Relaxed structures from a DFT study of C on Si's site next to Zn on Si's site in Si (Fd-3m)

They can include metastable forms, forms that only their symmetry keeps from distorting, and reference structures, such as a clean host or a free molecule. Many lattices were held, and may come from another functional. Learned potentials proposed many of the starting structures, and made any amorphous part.

A supercell with the defect (1 C, 62 Si and 1 Zn atoms, charge -2), relaxed in r2SCAN:
64
Lattice="10.8884 0 0 0 0 10.8885 0 -10.8885 0" pbc="T T T"
Si 0.709 -10.229 0.705
Si 6.153 -10.22 0.727
Si 3.399 -7.497 0.685
Si 8.852 -7.52 0.72
Si 6.129 -4.766 0.681
Si 0.653 -4.736 0.709
Si 8.849 -2.078 0.689
Si 3.368 -2.022 0.716
Si 2.041 -6.113 2.041
Si 4.754 -3.405 2.042
Si 4.764 -8.854 2.063
Si 10.211 -8.925 2.111
Si 7.485 -6.133 2.056
Si 10.236 -3.327 2.098
Si 1.97 -0.723 2.115
Si 7.567 -0.693 2.114
Si 3.379 -10.226 3.375
Si 0.681 -7.491 3.402
Si 6.142 -7.51 3.402
Si 3.373 -4.737 3.428
Si 8.864 -4.744 3.358
Si 6.123 -2.042 3.403
Si 9.018 -10.384 3.647
Zn 0.449 -1.823 3.636
Si 1.985 -3.33 4.736
Si 7.578 -3.324 4.74
Si 1.973 -8.924 4.762
Si 7.527 -8.883 4.764
Si 4.768 -6.124 4.756
Si 10.215 -6.099 4.755
Si 4.749 -0.68 4.765
C 10.091 -0.546 4.881
Si 9.033 -1.798 5.938
Si 0.436 -10.382 5.954
Si 6.121 -10.207 6.129
Si 3.364 -7.519 6.121
Si 8.85 -7.475 6.121
Si 0.724 -4.745 6.108
Si 6.164 -4.72 6.107
Si 3.393 -2.078 6.123
Si 10.209 -8.881 7.445
Si 10.232 -3.323 7.394
Si 1.969 -0.691 7.404
Si 7.531 -0.682 7.441
Si 4.75 -8.851 7.489
Si 2.027 -6.132 7.487
Si 7.492 -6.108 7.478
Si 4.779 -3.39 7.486
Si 3.356 -10.218 8.821
Si 0.683 -7.509 8.83
Si 6.123 -7.483 8.848
Si 3.402 -4.765 8.843
Si 8.862 -4.72 8.807
Si 0.681 -2.042 8.848
Si 6.14 -2.026 8.83
Si 8.843 -10.206 8.85
Si 2.02 -8.854 10.21
Si 7.483 -8.851 10.222
Si 4.759 -6.125 10.212
Si 10.215 -6.124 10.203
Si 2.041 -3.405 10.218
Si 7.483 -3.39 10.192
Si 4.757 -0.688 10.215
Si 10.206 -0.681 10.223

A supercell with the defect (1 C, 62 Si and 1 Zn atoms, charge -2), relaxed in HSE06:
64
Lattice="10.8884 0 0 0 0 10.8885 0 -10.8885 0" pbc="T T T"
Si 0.711 -10.227 0.703
Si 6.154 -10.221 0.727
Si 3.4 -7.497 0.685
Si 8.853 -7.521 0.721
Si 6.129 -4.766 0.681
Si 0.653 -4.739 0.707
Si 8.847 -2.08 0.688
Si 3.372 -2.022 0.712
Si 2.042 -6.113 2.04
Si 4.755 -3.405 2.042
Si 4.766 -8.853 2.061
Si 10.213 -8.927 2.113
Si 7.484 -6.135 2.056
Si 10.232 -3.334 2.092
Si 1.978 -0.719 2.106
Si 7.57 -0.693 2.116
Si 3.382 -10.225 3.373
Si 0.681 -7.491 3.403
Si 6.142 -7.511 3.403
Si 3.376 -4.74 3.429
Si 8.862 -4.747 3.358
Si 6.123 -2.043 3.403
Zn 0.438 -1.812 3.646
Si 9.017 -10.382 3.652
Si 1.991 -3.335 4.738
Si 7.58 -3.322 4.74
Si 1.972 -8.926 4.76
Si 7.526 -8.883 4.765
Si 4.77 -6.125 4.756
Si 10.215 -6.099 4.755
Si 4.748 -0.68 4.765
C 10.081 -0.537 4.891
Si 9.031 -1.794 5.94
Si 0.432 -10.382 5.955
Si 6.12 -10.207 6.13
Si 3.363 -7.519 6.12
Si 8.849 -7.475 6.122
Si 0.724 -4.747 6.109
Si 6.164 -4.719 6.107
Si 3.394 -2.079 6.124
Si 10.208 -8.881 7.445
Si 10.232 -3.322 7.393
Si 1.968 -0.692 7.402
Si 7.53 -0.681 7.442
Si 4.75 -8.851 7.489
Si 2.027 -6.133 7.487
Si 7.491 -6.107 7.479
Si 4.78 -3.39 7.487
Si 3.356 -10.218 8.819
Si 0.681 -7.51 8.829
Si 6.123 -7.483 8.849
Si 3.402 -4.766 8.842
Si 8.863 -4.719 8.807
Si 0.681 -2.042 8.849
Si 6.141 -2.027 8.829
Si 8.843 -10.207 8.851
Si 2.021 -8.852 10.208
Si 7.484 -8.851 10.222
Si 4.76 -6.124 10.212
Si 10.215 -6.125 10.201
Si 2.042 -3.405 10.217
Si 7.482 -3.389 10.191
Si 4.759 -0.687 10.212
Si 10.207 -0.681 10.223

A supercell with the defect (1 C, 62 Si and 1 Zn atoms, charge -2), relaxed in PBEsol:
64
Lattice="10.8884 0 0 0 0 10.8885 0 -10.8885 0" pbc="T T T"
Si 0.712 -10.235 0.71
Si 6.154 -10.222 0.73
Si 3.4 -7.501 0.685
Si 8.853 -7.524 0.719
Si 6.132 -4.767 0.68
Si 0.653 -4.733 0.713
Si 8.852 -2.084 0.691
Si 3.363 -2.025 0.72
Si 2.042 -6.114 2.039
Si 4.756 -3.407 2.041
Si 4.761 -8.858 2.065
Si 10.21 -8.93 2.112
Si 7.487 -6.135 2.055
Si 10.253 -3.312 2.111
Si 1.953 -0.746 2.131
Si 7.573 -0.693 2.115
Si 3.372 -10.233 3.371
Si 0.681 -7.491 3.402
Si 6.14 -7.509 3.402
Si 3.37 -4.733 3.428
Si 8.869 -4.742 3.351
Si 6.122 -2.041 3.402
Si 9.018 -10.385 3.65
Zn 0.42 -1.799 3.664
Si 1.974 -3.313 4.719
Si 7.586 -3.321 4.736
Si 1.971 -8.927 4.764
Si 7.527 -8.883 4.762
Si 4.767 -6.121 4.757
Si 10.217 -6.095 4.753
Si 4.746 -0.679 4.766
C 10.092 -0.543 4.88
Si 9.039 -1.798 5.933
Si 0.434 -10.383 5.953
Si 6.122 -10.208 6.129
Si 3.364 -7.522 6.121
Si 8.852 -7.474 6.119
Si 0.731 -4.742 6.101
Si 6.169 -4.717 6.104
Si 3.393 -2.083 6.12
Si 10.211 -8.882 7.445
Si 10.237 -3.32 7.386
Si 1.969 -0.691 7.398
Si 7.534 -0.687 7.437
Si 4.752 -8.852 7.491
Si 2.028 -6.133 7.485
Si 7.494 -6.109 7.477
Si 4.782 -3.391 7.486
Si 3.353 -10.219 8.819
Si 8.842 -10.207 8.848
Si 0.683 -7.508 8.832
Si 6.124 -7.481 8.848
Si 3.403 -4.766 8.84
Si 8.867 -4.716 8.801
Si 0.682 -2.04 8.849
Si 6.138 -2.021 8.832
Si 2.018 -8.857 10.212
Si 7.481 -8.853 10.221
Si 4.759 -6.125 10.213
Si 10.214 -6.121 10.204
Si 2.041 -3.407 10.216
Si 7.484 -3.39 10.189
Si 4.752 -0.687 10.22
Si 10.205 -0.68 10.225

A supercell with the defect (1 C, 62 Si and 1 Zn atoms, charge -2), relaxed in RPBE:
64
Lattice="10.8884 0 0 0 0 10.8885 0 -10.8885 0" pbc="T T T"
Si 0.711 -10.232 0.707
Si 6.153 -10.222 0.728
Si 3.4 -7.5 0.685
Si 8.854 -7.522 0.719
Si 6.132 -4.767 0.68
Si 0.653 -4.737 0.709
Si 8.85 -2.081 0.689
Si 3.369 -2.024 0.715
Si 2.042 -6.114 2.04
Si 4.757 -3.407 2.041
Si 4.763 -8.856 2.064
Si 10.209 -8.928 2.111
Si 7.486 -6.135 2.056
Si 10.243 -3.324 2.099
Si 1.968 -0.734 2.117
Si 7.57 -0.692 2.114
Si 3.377 -10.23 3.373
Si 0.681 -7.492 3.402
Si 6.14 -7.509 3.402
Si 3.374 -4.738 3.428
Si 8.866 -4.743 3.355
Si 6.123 -2.041 3.402
Si 9.012 -10.378 3.647
Zn 0.433 -1.809 3.651
Si 1.986 -3.327 4.727
Si 7.581 -3.323 4.74
Si 1.972 -8.926 4.764
Si 7.524 -8.88 4.763
Si 4.768 -6.124 4.757
Si 10.216 -6.097 4.754
Si 4.748 -0.68 4.766
C 10.083 -0.537 4.888
Si 9.03 -1.8 5.942
Si 0.436 -10.378 5.959
Si 6.121 -10.207 6.129
Si 3.364 -7.52 6.12
Si 8.851 -7.474 6.12
Si 0.728 -4.743 6.103
Si 6.166 -4.719 6.105
Si 3.393 -2.08 6.122
Si 10.21 -8.879 7.447
Si 10.233 -3.323 7.39
Si 1.97 -0.69 7.402
Si 7.53 -0.685 7.442
Si 4.75 -8.852 7.49
Si 2.027 -6.132 7.486
Si 7.493 -6.108 7.478
Si 4.781 -3.391 7.487
Si 3.355 -10.219 8.82
Si 8.843 -10.206 8.85
Si 0.683 -7.508 8.832
Si 6.124 -7.482 8.848
Si 3.403 -4.766 8.841
Si 8.867 -4.718 8.804
Si 0.682 -2.041 8.848
Si 6.139 -2.024 8.831
Si 2.019 -8.856 10.211
Si 7.482 -8.852 10.222
Si 4.759 -6.125 10.212
Si 10.214 -6.123 10.203
Si 2.042 -3.407 10.217
Si 7.484 -3.391 10.189
Si 4.755 -0.687 10.216
Si 10.206 -0.681 10.224
